Relaxed structures: amorphous Ge22Se39Te39

A learned potential made each cell by melting and quenching, and DFT then relaxed it at 0 K.

A cell of the glass, with its volume free (Ge22Se39Te39), relaxed in r2SCAN+rVV10:
100
Lattice="14.918 0 0 0 14.918 0 0 0 14.918" pbc="T T T"
Ge 3.621 9.75 0.106
Te 12.724 3.351 0.276
Te 2.581 7.371 0.341
Se 0.346 13.959 0.258
Ge 6.352 7.844 0.797
Ge 6.489 11.451 1.016
Te 14.57 5.262 1.165
Se 12.058 12.205 1.25
Ge 1.051 0.939 1.508
Te 5.787 3.1 1.784
Se 4.531 6.72 1.873
Se 12.983 7.102 1.853
Ge 14.265 12.72 2.047
Te 7.982 4.76 2.065
Se 4.279 10.812 2.073
Se 0.489 10.613 2.317
Te 7.429 0.889 2.381
Se 7.851 8.764 2.405
Te 3.432 0.556 2.604
Se 14.231 1.334 3.092
Te 11.098 11.006 3.272
Te 9.598 2.277 3.482
Te 6.794 12.412 3.824
Se 10.123 6.48 3.937
Se 2.109 4.19 3.966
Ge 12.489 6.489 4.124
Ge 6.959 9.821 4.342
Te 14.617 13.991 4.291
Te 9.524 12.935 4.402
Se 13.114 4.239 4.564
Ge 3.13 2.167 4.679
Te 0.908 10.894 4.79
Te 3.103 12.573 5.108
Se 4.993 8.935 5.29
Te 0.799 7.286 5.384
Ge 0.333 4.734 5.483
Te 5.445 2.876 5.62
Se 6.89 6.029 5.608
Se 10.124 1.182 5.714
Se 13.298 7.959 5.808
Ge 8.947 7.185 5.887
Se 8.787 9.574 5.886
Se 1.862 1.141 6.399
Te 5.82 0.328 6.529
Ge 4.37 10.834 6.564
Te 8.785 2.58 7.482
Se 3.625 6.11 7.665
Se 6.224 11.879 7.709
Se 0.24 4.242 7.809
Te 10.851 4.463 7.796
Ge 6.01 6.216 7.843
Ge 3.629 0.669 7.931
Te 13.603 2.168 7.988
Se 9.813 6.77 8.045
Se 2.696 9.92 7.975
Te 14.629 11.76 8.187
Te 10.094 11.926 8.388
Te 12.423 13.33 8.779
Se 2.928 13.494 8.786
Ge 3.794 8.085 9.012
Se 6.168 8.288 9.026
Te 6.905 4.251 9.288
Se 14.667 7.761 9.328
Ge 5.078 12.857 9.577
Te 3.429 2.582 9.695
Te 12.409 9.015 9.751
Te 14.908 0.752 9.995
Se 9.742 10.27 10.369
Te 10.198 0.439 10.501
Te 6.554 14.753 10.518
Te 12.76 4.55 10.613
Te 0.715 11.512 10.758
Ge 0.784 8.909 11.065
Se 2.967 7.874 11.247
Se 4.834 11.219 11.251
Ge 4.418 0.978 11.457
Te 9.227 2.783 11.627
Te 0.343 4.696 11.835
Te 6.914 5.479 11.81
Se 13.704 0.889 12.213
Ge 12.345 8.132 12.209
Se 2.621 14.481 12.24
Te 11.179 5.826 12.443
Ge 10.462 11.181 12.485
Se 12.386 12.564 12.481
Te 4.524 4.556 12.807
Ge 10.627 14.16 12.788
Ge 3.9 12.627 12.983
Se 14.562 8.443 13.142
Se 8.821 12.652 13.315
Se 5.184 2.163 13.401
Ge 14.543 2.807 13.421
Se 10.789 9.214 13.716
Se 2.176 11.122 13.753
Se 5.745 9.309 13.922
Te 8.439 1.618 14.005
Se 10.793 0.751 14.62
Te 8.18 6.311 14.691
Te 5.443 13.734 14.692
Se 1.589 2.615 14.817

A cell of the glass, with its volume free (Ge22Se39Te39), relaxed in r2SCAN+rVV10:
100
Lattice="14.8865 0 0 0 14.8865 0 0 0 14.8865" pbc="T T T"
Ge 4.752 1.845 0.534
Se 6.013 3.875 0.727
Te 3.049 7.905 0.885
Se 1.146 13.936 0.921
Ge 13.907 3.575 0.972
Te 11.777 8.081 0.995
Se 2.304 5.533 1.241
Ge 14.358 0.577 1.549
Te 8.092 13.165 1.578
Se 12.04 4.786 1.783
Se 9.439 1.74 2.006
Te 4.835 11.192 2.079
Te 0.511 10.136 2.427
Se 4.102 0.817 2.558
Se 0.387 2.532 2.601
Te 8.602 8.895 2.659
Te 12.516 14.001 2.671
Te 12.797 9.424 3.126
Ge 10.838 3.294 3.179
Te 9.326 11.357 3.479
Te 5.935 8.782 3.649
Te 4.065 3.147 3.981
Te 8.011 1.293 4.066
Se 9.556 4.993 4.187
Te 7.169 3.909 4.278
Te 5.32 12.853 4.25
Te 1.793 8.993 4.592
Te 13.948 12.563 4.618
Se 12.161 2.103 4.711
Te 1.773 14.83 5.571
Te 6.728 6.818 5.713
Te 4.113 5.822 5.758
Te 12.366 6.32 5.853
Te 6.568 10.955 5.911
Ge 3.605 1.684 6.107
Se 9.631 13.901 6.159
Ge 12.289 3.737 6.479
Te 0.524 10.371 6.627
Se 11.313 10.442 6.622
Se 5.536 0.353 6.762
Se 13.368 13.821 6.803
Te 9.866 6.878 6.899
Se 14.524 3.191 7.079
Ge 11.316 12.739 7.34
Se 10.358 2.727 7.486
Se 4.064 8.915 7.614
Te 7.688 12.876 7.641
Se 1.096 6.704 7.694
Se 2.855 2.938 7.98
Ge 4.569 4.56 8.005
Te 2.941 11.259 7.976
Se 6.754 3.66 8.075
Ge 10.122 9.122 8.202
Te 1.815 14.302 8.29
Ge 14.806 4.911 8.705
Ge 4.468 14.467 8.781
Te 7.661 9.58 8.909
Ge 2.841 7.524 9.109
Se 12.586 5.601 9.218
Se 5.263 12.393 9.464
Ge 10.2 2.892 9.833
Te 10.74 13.041 9.874
Se 4.248 5.813 9.961
Te 14.515 11.356 9.971
Ge 6.561 2.502 10.158
Se 11.372 8.767 10.204
Se 8.54 1.198 10.279
Se 9.483 5.078 10.461
Se 4.714 1.108 10.6
Ge 14.788 8.598 10.723
Ge 12.02 10.981 10.807
Se 0.569 4.222 10.912
Se 12.136 2.121 10.976
Ge 13.08 4.301 11.133
Se 2.304 8.59 11.117
Te 8.312 8.478 11.645
Se 0.901 0.001 11.841
Se 6.214 4.017 11.97
Ge 0.261 12.641 12.249
Te 5.726 9.298 12.49
Te 8.834 11.964 12.578
Ge 9.954 4.965 12.792
Se 12.323 5.424 13.089
Ge 12.503 10.724 13.211
Te 14.566 9.147 13.419
Se 3.89 13.331 13.45
Te 2.135 11.325 13.55
Se 13.198 12.959 13.586
Se 9.561 2.822 13.736
Ge 7.185 2.847 13.785
Ge 2.198 0.02 13.884
Se 2.835 2.284 14.06
Te 8.648 6.736 14.107
Se 6.386 0.625 14.159
Te 5.384 7.18 14.322
Te 0.341 5.289 14.432
Te 9.833 13.82 14.389
Se 13.224 1.65 14.624
Se 10.708 10.036 14.583
Te 6.83 11.322 14.624

A cell of the glass, with its volume free (Ge22Se39Te39), relaxed in r2SCAN+rVV10:
100
Lattice="14.8446 0 0 0 14.8446 0 0 0 14.8446" pbc="T T T"
Te 11.704 0.221 0.263
Te 8.542 7.81 0.505
Te 1.401 14.641 0.731
Te 1.746 4.04 0.897
Se 6.046 14.417 1.162
Te 5.472 3.327 1.431
Te 6.129 11.763 1.398
Te 9.696 1.89 1.544
Te 6.013 8.575 1.601
Te 14.667 5.967 1.962
Te 14.739 11.187 1.989
Te 9.411 11.716 2.21
Te 2.579 11.987 2.196
Te 7.784 4.438 2.319
Se 14.612 0.795 2.474
Te 12.639 8.427 2.493
Se 11.813 12.395 2.693
Ge 1.361 2.538 2.956
Se 10.768 5.044 3.267
Se 3.372 9.678 3.297
Te 3.11 0.738 3.604
Te 10.248 7.554 3.559
Se 11.187 1.623 3.676
Te 5.405 2.145 3.941
Te 3.979 6.159 3.871
Se 7.111 10.254 4.749
Se 0.489 3.728 4.808
Te 6.515 5.964 4.768
Te 14.396 9.591 4.823
Ge 12.477 11.402 4.782
Se 8.617 14.043 4.859
Ge 10.544 3.456 5.08
Ge 4.68 10.52 5.104
Se 4.762 12.881 5.4
Se 13.183 13.56 5.435
Ge 2.5 4.793 5.597
Se 10.381 10.697 5.722
Ge 7.089 12.479 5.867
Se 8.391 3.014 5.998
Te 1.425 11.104 6.425
Se 9.708 6.639 6.588
Ge 8.698 0.756 6.738
Se 12.272 3.754 6.678
Ge 6.772 8.397 6.686
Se 1.531 6.506 6.954
Se 3.699 3.314 7.065
Se 4.451 9.281 7.09
Ge 14.739 13.03 7.135
Te 1.076 0.488 7.324
Ge 10.305 8.917 7.291
Se 10.729 0.452 7.959
Te 6.582 0.192 8.119
Se 0.441 5.011 8.42
Te 7.618 12.438 8.4
Se 12.32 8.668 8.456
Se 8.336 9.586 8.455
Ge 11.337 2.685 8.581
Se 13.108 12.471 8.763
Ge 9.43 5.945 8.908
Ge 2.505 3.966 9.036
Se 7.138 6.745 9.423
Se 9.405 3.66 9.578
Se 3.846 13.561 9.611
Ge 1.878 0.102 9.736
Se 5.994 2.877 9.742
Se 13.248 2.531 9.944
Se 3.582 5.903 10.003
Se 1.439 10.586 10.15
Te 11.317 7.17 10.303
Te 4.951 9.697 10.444
Ge 5.772 5.106 10.487
Ge 14.478 12.026 10.629
Se 2.178 2.309 10.72
Se 10.697 11.278 10.888
Ge 3.337 11.707 11.031
Te 10.226 13.745 11.28
Se 0.472 14.114 11.489
Ge 6.117 2.528 12.106
Te 1.969 7.693 12.096
Te 12.35 1.549 12.229
Te 12.849 10.671 12.234
Se 6.76 12.797 12.404
Te 7.965 8.082 12.555
Se 0.548 5.61 12.738
Se 6.157 4.784 12.828
Se 4.428 1.086 12.93
Ge 5.636 9.163 12.885
Se 8.041 1.436 12.987
Se 3.138 12.018 13.398
Te 11.796 7.217 13.687
Ge 6.336 14.745 13.709
Ge 5.438 11.414 13.79
Te 0.572 9.285 13.992
Te 9.722 13.43 14.032
Te 13.228 3.406 14.126
Te 4.077 7.706 14.347
Ge 14.286 6.944 14.416
Te 14.365 12.895 14.507
Te 10.877 4.754 14.622
Te 9.609 10.454 14.595

A cell of the glass, with its volume free (Ge22Se39Te39), relaxed in r2SCAN+rVV10:
100
Lattice="15.0076 0 0 0 15.0076 0 0 0 15.0076" pbc="T T T"
Se 11.789 5.475 0.016
Te 7.659 9.059 0.147
Te 7.689 14.883 0.159
Te 4.501 8.424 0.329
Te 10.502 9.403 0.394
Se 14.943 13.986 0.771
Te 9.167 12.759 1.201
Te 4.737 1.495 1.37
Se 11.653 1.716 1.474
Se 8.394 3.761 1.505
Ge 2.165 13.706 1.586
Ge 9.239 1.501 1.733
Te 2.915 11.206 1.72
Te 6.945 11.207 1.803
Te 2.538 3.058 1.896
Te 14.498 6.381 2.517
Te 7.54 7.082 2.788
Te 14.411 10.763 2.812
Te 11.923 11.911 2.815
Se 2.105 14.733 3.739
Te 12.604 4.848 3.836
Te 5.578 8.823 3.832
Ge 13.829 8.495 3.925
Se 13.946 2.686 4.005
Te 5.742 3.37 3.989
Se 5.882 13.536 4.027
Se 9.259 0.8 4.102
Se 11.458 8.239 4.239
Te 2.931 10.841 4.509
Ge 7.167 5.434 4.783
Ge 3.639 13.316 4.879
Te 12.127 13.661 4.888
Ge 7.689 2.161 5.15
Se 8.803 11.252 5.061
Te 4.073 6.882 5.224
Se 0.625 7.972 5.405
Se 9.153 4.309 5.683
Ge 6.888 12.382 5.874
Ge 13.919 2.679 6.371
Ge 10.532 12.261 6.391
Ge 11.002 8.538 6.566
Se 5.964 6.13 6.734
Se 8.66 8.087 6.736
Se 11.623 2.332 6.842
Se 6.555 1.181 6.958
Se 5.446 10.85 7.028
Te 1.045 9.864 7.074
Se 3.372 14.159 7.079
Se 0.348 1.026 7.27
Se 14.828 4.643 7.312
Ge 7.501 14.073 7.537
Ge 9.506 6.001 7.564
Se 11.738 10.55 7.587
Se 3.395 3.529 7.816
Se 11.81 6.655 7.785
Se 9.825 13.973 7.953
Ge 1.198 2.99 8.338
Ge 4.536 12.565 8.436
Te 0.059 8.055 8.95
Ge 11.42 2.459 9.216
Te 8.81 2.502 9.357
Te 4.743 7.903 9.352
Se 6.372 13.58 9.551
Te 8.603 5.147 9.874
Se 3.01 11.63 9.957
Te 4.772 3.594 10.203
Te 2.717 6.189 10.151
Se 12.621 0.666 10.255
Se 12.385 4.286 10.383
Se 1.032 2.814 10.727
Te 14.483 10.014 10.78
Te 3.742 1.038 11.248
Ge 13.725 2.521 11.258
Se 6.181 7.829 11.413
Te 10.152 13.502 11.503
Se 11.291 7.788 11.747
Se 0.352 13.864 11.717
Ge 2.785 13.366 11.754
Se 14.722 6.038 11.955
Ge 13.578 8.07 12.278
Te 8.477 11.528 12.338
Te 6.3 0.743 12.455
Te 1.957 7.489 12.523
Te 6.38 3.653 12.691
Te 4.431 9.295 12.719
Se 9.885 2.561 13.051
Te 6.223 12.806 13.309
Se 13.883 2.403 13.614
Se 8.53 6.164 13.624
Se 2.385 11.689 13.678
Se 13.342 11.217 13.821
Ge 0.24 12.715 13.769
Te 11.612 13.933 13.849
Ge 10.637 7.271 13.971
Ge 11.722 1.506 14.121
Te 5.036 5.476 14.55
Ge 9.726 4.346 14.635
Te 2.453 4.59 14.584
Te 14.103 8.912 14.701
Se 3.64 14.679 14.977

A cell of the glass, with its volume free (Ge22Se39Te39), relaxed in r2SCAN+rVV10:
100
Lattice="15.0599 0 0 0 15.0599 0 0 0 15.0599" pbc="T T T"
Te 2.813 5.463 0.128
Se 7.765 6.372 0.237
Ge 9.861 12.812 0.165
Se 2.763 0.754 0.364
Ge 9.166 4.444 0.353
Se 7.551 13.419 0.504
Ge 0.394 0.887 0.593
Te 8.098 2.086 0.717
Ge 4.297 8.639 0.88
Se 2.668 10.387 0.936
Te 4.792 3.933 1.27
Te 14.975 3.26 1.592
Te 14.503 8.938 1.65
Te 6.629 9.617 1.829
Te 11.237 4.357 1.906
Te 11.239 0.982 2.063
Te 11.465 13.183 2.149
Se 3.26 7.097 2.287
Se 0.181 14.249 2.29
Te 10.094 10.199 2.383
Ge 7.667 7.156 2.477
Ge 2.426 15.016 2.596
Te 5.85 0.342 3.032
Te 13.706 6.83 3.294
Se 4.13 13.498 3.287
Te 10.041 7.592 3.474
Te 6.379 5.582 4.128
Te 2.342 2.037 4.236
Ge 5.901 10.067 4.375
Te 10.072 1.148 4.51
Se 3.571 9.739 4.605
Te 8.97 4.922 4.863
Se 0.555 6.442 4.935
Se 6.846 12.134 5.099
Se 12.781 13.533 5.054
Te 4.911 1.74 5.208
Te 14.87 10.427 5.198
Se 10.443 10.554 5.55
Se 12.164 4.514 5.662
Se 7.111 8.583 5.807
Se 1.56 13.883 5.88
Ge 11.901 2.163 6.064
Se 14.248 1.715 6.191
Ge 14.739 8.126 6.406
Ge 8.196 10.623 6.356
Ge 14.402 14.44 6.543
Ge 11.278 12.532 6.578
Te 3.651 6.17 6.8
Se 12.404 7.8 6.794
Ge 1.403 11.688 6.825
Se 9.45 14.004 7.048
Te 3.578 10.325 7.091
Te 9.03 6.024 7.711
Ge 11.213 4.617 7.875
Se 10.793 2.278 8.182
Se 2.705 2.549 8.237
Te 1.712 4.936 8.229
Se 6.666 2.805 8.483
Se 12.388 11.691 8.478
Se 0.413 7.976 8.688
Se 8.165 10.612 8.71
Ge 14.093 13.352 8.759
Te 5.444 6.936 8.893
Ge 13.141 7.422 9.022
Ge 8.741 12.888 9.023
Se 0.862 11.887 9.13
Se 12.86 5.106 9.529
Ge 4.56 3.037 9.636
Se 6.62 13.813 9.554
Ge 6.915 1.06 10.074
Se 13.764 15.001 10.413
Te 8.594 7.011 10.52
Se 12.081 8.889 10.588
Se 10.301 12.964 10.762
Te 4.292 5.327 10.945
Te 4.354 10.769 11.12
Se 4.825 1.254 11.195
Se 8.829 1.542 11.351
Se 2.125 14.171 11.902
Te 10.923 7.151 12.076
Te 0.128 4.517 12.202
Te 7.383 4.9 12.176
Ge 9.1 14.401 12.192
Se 0.883 10.574 12.419
Ge 14.863 14.109 12.363
Te 0.604 7.202 12.681
Ge 2.725 12.023 12.743
Te 2.515 3.377 12.961
Te 6.136 9.825 12.951
Se 9.833 4.358 13.136
Te 6.888 13.335 13.085
Te 14.001 11.9 13.392
Se 14.07 0.832 13.742
Se 4.814 7.729 13.795
Se 10.809 14.474 13.808
Te 5.947 2.708 14.127
Te 13.581 8.171 14.28
Te 10.03 10.285 14.587
Te 13.118 4.161 14.852
Se 3.466 12.343 14.989

A cell of the glass, with its volume free (Ge22Se39Te39), relaxed in r2SCAN+rVV10:
100
Lattice="14.8328 0 0 0 14.8328 0 0 0 14.8328" pbc="T T T"
Te 9.852 4.539 0.242
Ge 10.717 11.082 0.478
Te 12.609 4.947 0.647
Ge 5.029 1.892 0.696
Te 12.886 2.22 0.966
Te 10.65 8.53 1.081
Ge 2.723 9.59 1.083
Te 1.064 5.133 1.321
Se 13.824 8.799 1.608
Ge 4.747 12.327 1.742
Te 13.852 13.734 1.933
Se 6.777 4.92 1.982
Ge 6.314 8.994 1.992
Se 5.46 14.611 1.956
Se 6.852 11.316 2.14
Te 1.491 2.49 2.224
Te 9.795 12.851 2.195
Te 4.434 3.591 2.595
Te 0.819 10.349 2.643
Ge 9.889 3.605 2.679
Se 4.104 8.495 2.674
Se 11.76 2.244 3.302
Se 7.981 2.362 3.389
Se 3.426 12.027 3.729
Te 12.067 12.52 3.68
Te 2.818 14.581 3.749
Se 7.646 8.346 3.834
Ge 7.709 5.943 3.878
Te 1.04 6.131 3.895
Se 10.055 5.548 4.065
Te 9.337 0.455 4.515
Te 13.367 5.455 4.765
Te 0.453 14.336 5.141
Se 4.312 5.77 5.47
Te 10.458 9.894 5.619
Te 7.144 14.363 5.842
Te 3.385 2.221 6.123
Se 14.41 3.488 6.195
Te 6.666 5.242 6.179
Te 12.968 8.597 6.171
Te 8.686 7.658 6.81
Se 14.073 10.879 6.864
Se 10.457 3.381 6.967
Se 12.501 0.25 7.125
Se 6.336 10.905 7.058
Se 0.781 7.478 7.208
Se 2.86 10.803 7.253
Se 10.191 11.734 7.39
Te 1.287 0.948 7.454
Ge 12.635 2.618 7.516
Te 6.855 1.516 7.742
Te 3.264 4.433 7.851
Ge 0.931 9.723 8.068
Ge 9.34 1.923 8.542
Se 10.16 6.526 8.51
Ge 8.174 11.205 8.55
Ge 4.707 10.019 8.566
Te 4.712 7.447 8.913
Te 14.286 6.062 8.991
Te 4.06 14.483 9.131
Te 10.972 14.742 9.128
Se 8.052 13.254 9.733
Te 13.307 2.987 10.071
Se 11.973 9.648 10.102
Te 2.272 2.919 10.159
Ge 10.083 8.223 10.206
Se 8.096 9.492 10.217
Te 14.704 14.081 10.28
Se 0.847 9.624 10.441
Ge 5.825 13.167 10.542
Ge 13.782 8.17 10.588
Te 2.255 12.82 10.595
Ge 9.393 3.045 10.744
Se 4.941 10.944 10.795
Se 6.055 2.443 10.94
Se 11.362 4.365 11.025
Te 7.396 4.587 11.386
Te 1.875 5.327 11.426
Te 5.153 7.809 11.68
Se 9.485 1.1 12.158
Se 9.704 7.026 12.255
Ge 7.147 1.166 12.645
Te 4.308 5.399 12.776
Se 13.536 7.278 12.806
Ge 14.347 14.809 12.764
Te 6.093 13.684 13.077
Se 14.654 2.367 13.163
Se 9.452 10.984 13.253
Se 14.46 11.134 13.301
Se 12.181 13.995 13.317
Se 3.677 2.065 13.567
Ge 9.084 8.723 13.867
Se 1.979 8.164 14.18
Ge 14.56 8.946 14.189
Se 1.229 14.055 14.279
Te 6.68 7.895 14.494
Ge 1.595 1.564 14.565
Se 7.209 2.341 14.709
Se 3.702 11.38 14.677
Ge 12.907 12.219 14.779
